Relaxed structures from a DFT study of NbN (Fm-3m); in shear on (110) along [1-10]

They can include metastable forms, forms that only their symmetry keeps from distorting, and reference structures, such as a clean host or a free molecule. Many lattices were held, and may come from another functional.

The crystal (NbN), relaxed in r2SCAN with its shear strain held at 1.4% and its other strains free:
{"group": "C2/m", "cell": {"a": 4.381, "b": 4.411, "c": 3.119, "beta": 134.58}, "sites": [["N", "2b", 0, 0.5, 0], ["Nb", "2a", 0, 0, 0]]}

The crystal (NbN), relaxed in r2SCAN with its shear strain held at 3.5% and its other strains free:
{"group": "C2/m", "cell": {"a": 4.341, "b": 4.409, "c": 3.117, "beta": 133.86}, "sites": [["N", "2b", 0, 0.5, 0], ["Nb", "2a", 0, 0, 0]]}

The crystal (NbN), relaxed in r2SCAN with its shear strain held at 7% and its other strains free:
{"group": "C2/m", "cell": {"a": 4.283, "b": 4.404, "c": 3.11, "beta": 132.46}, "sites": [["N", "2b", 0, 0.5, 0], ["Nb", "2a", 0, 0, 0]]}

The crystal (NbN), relaxed in r2SCAN with its shear strain held at 10.5% and its other strains free:
{"group": "C2/m", "cell": {"a": 4.241, "b": 4.39, "c": 3.104, "beta": 130.9}, "sites": [["N", "2b", 0, 0.5, 0], ["Nb", "2a", 0, 0, 0]]}

The crystal (NbN), relaxed in r2SCAN with its shear strain held at 14% and its other strains free:
{"group": "C2/m", "cell": {"a": 4.214, "b": 4.371, "c": 3.102, "beta": 129.25}, "sites": [["N", "2b", 0, 0.5, 0], ["Nb", "2a", 0, 0, 0]]}

The crystal (NbN), relaxed in r2SCAN with its shear strain held at 21% and its other strains free:
{"group": "C2/m", "cell": {"a": 4.193, "b": 4.332, "c": 3.062, "beta": 125.03}, "sites": [["N", "2b", 0, 0.5, 0], ["Nb", "2a", 0, 0, 0]]}

The crystal (NbN), relaxed in r2SCAN with its shear strain held at 17.5% and its other strains free:
{"group": "C2/m", "cell": {"a": 4.197, "b": 4.35, "c": 3.09, "beta": 127.32}, "sites": [["N", "2b", 0, 0.5, 0], ["Nb", "2a", 0, 0, 0]]}

The crystal (NbN), relaxed in PBEsol with its shear strain held at 1.4% and its other strains free:
{"group": "C2/m", "cell": {"a": 4.351, "b": 4.38, "c": 3.097, "beta": 134.58}, "sites": [["N", "2b", 0, 0.5, 0], ["Nb", "2a", 0, 0, 0]]}

The crystal (NbN), relaxed in PBEsol with its shear strain held at 3.5% and its other strains free:
{"group": "C2/m", "cell": {"a": 4.311, "b": 4.378, "c": 3.095, "beta": 133.86}, "sites": [["N", "2b", 0, 0.5, 0], ["Nb", "2a", 0, 0, 0]]}

The crystal (NbN), relaxed in PBEsol with its shear strain held at 7% and its other strains free:
{"group": "C2/m", "cell": {"a": 4.254, "b": 4.372, "c": 3.089, "beta": 132.47}, "sites": [["N", "2b", 0, 0.5, 0], ["Nb", "2a", 0, 0, 0]]}

The crystal (NbN), relaxed in PBEsol with its shear strain held at 10.5% and its other strains free:
{"group": "C2/m", "cell": {"a": 4.214, "b": 4.357, "c": 3.087, "beta": 130.94}, "sites": [["N", "2b", 0, 0.5, 0], ["Nb", "2a", 0, 0, 0]]}

The crystal (NbN), relaxed in PBEsol with its shear strain held at 14% and its other strains free:
{"group": "C2/m", "cell": {"a": 4.187, "b": 4.339, "c": 3.089, "beta": 129.37}, "sites": [["N", "2b", 0, 0.5, 0], ["Nb", "2a", 0, 0, 0]]}

The crystal (NbN), relaxed in PBEsol with its shear strain held at 21% and its other strains free:
{"group": "C2/m", "cell": {"a": 4.159, "b": 4.304, "c": 3.073, "beta": 125.63}, "sites": [["N", "2b", 0, 0.5, 0], ["Nb", "2a", 0, 0, 0]]}

The crystal (NbN), relaxed in PBEsol with its shear strain held at 24.5% and its other strains free:
{"group": "C2/m", "cell": {"a": 4.165, "b": 4.28, "c": 3.035, "beta": 123.13}, "sites": [["N", "2d", 0, 0.5, 0.5], ["Nb", "2c", 0, 0, 0.5]]}

The crystal (NbN), relaxed in PBEsol with its shear strain held at 17.5% and its other strains free:
{"group": "C2/m", "cell": {"a": 4.167, "b": 4.321, "c": 3.087, "beta": 127.63}, "sites": [["N", "2b", 0, 0.5, 0], ["Nb", "2a", 0, 0, 0]]}

The crystal (NbN), relaxed in RPBE with its shear strain held at 1.4% and its other strains free:
{"group": "C2/m", "cell": {"a": 4.412, "b": 4.441, "c": 3.141, "beta": 134.58}, "sites": [["N", "2b", 0, 0.5, 0], ["Nb", "2a", 0, 0, 0]]}

The crystal (NbN), relaxed in RPBE with its shear strain held at 3.5% and its other strains free:
{"group": "C2/m", "cell": {"a": 4.371, "b": 4.439, "c": 3.139, "beta": 133.86}, "sites": [["N", "2b", 0, 0.5, 0], ["Nb", "2a", 0, 0, 0]]}

The crystal (NbN), relaxed in RPBE with its shear strain held at 7% and its other strains free:
{"group": "C2/m", "cell": {"a": 4.314, "b": 4.433, "c": 3.135, "beta": 132.5}, "sites": [["N", "2b", 0, 0.5, 0], ["Nb", "2a", 0, 0, 0]]}

The crystal (NbN), relaxed in RPBE with its shear strain held at 10.5% and its other strains free:
{"group": "C2/m", "cell": {"a": 4.274, "b": 4.416, "c": 3.136, "beta": 131.03}, "sites": [["N", "2b", 0, 0.5, 0], ["Nb", "2a", 0, 0, 0]]}

The crystal (NbN), relaxed in RPBE with its shear strain held at 14% and its other strains free:
{"group": "C2/m", "cell": {"a": 4.247, "b": 4.395, "c": 3.143, "beta": 129.53}, "sites": [["N", "2b", 0, 0.5, 0], ["Nb", "2a", 0, 0, 0]]}

The crystal (NbN), relaxed in RPBE with its shear strain held at 21% and its other strains free:
{"group": "C2/m", "cell": {"a": 4.216, "b": 4.358, "c": 3.143, "beta": 126.08}, "sites": [["N", "2b", 0, 0.5, 0], ["Nb", "2a", 0, 0, 0]]}

The crystal (NbN), relaxed in RPBE with its shear strain held at 24.5% and its other strains free:
{"group": "C2/m", "cell": {"a": 4.218, "b": 4.335, "c": 3.126, "beta": 123.97}, "sites": [["N", "2b", 0, 0.5, 0], ["Nb", "2a", 0, 0, 0]]}

The crystal (NbN), relaxed in RPBE with its shear strain held at 17.5% and its other strains free:
{"group": "C2/m", "cell": {"a": 4.227, "b": 4.377, "c": 3.148, "beta": 127.93}, "sites": [["N", "2b", 0, 0.5, 0], ["Nb", "2a", 0, 0, 0]]}
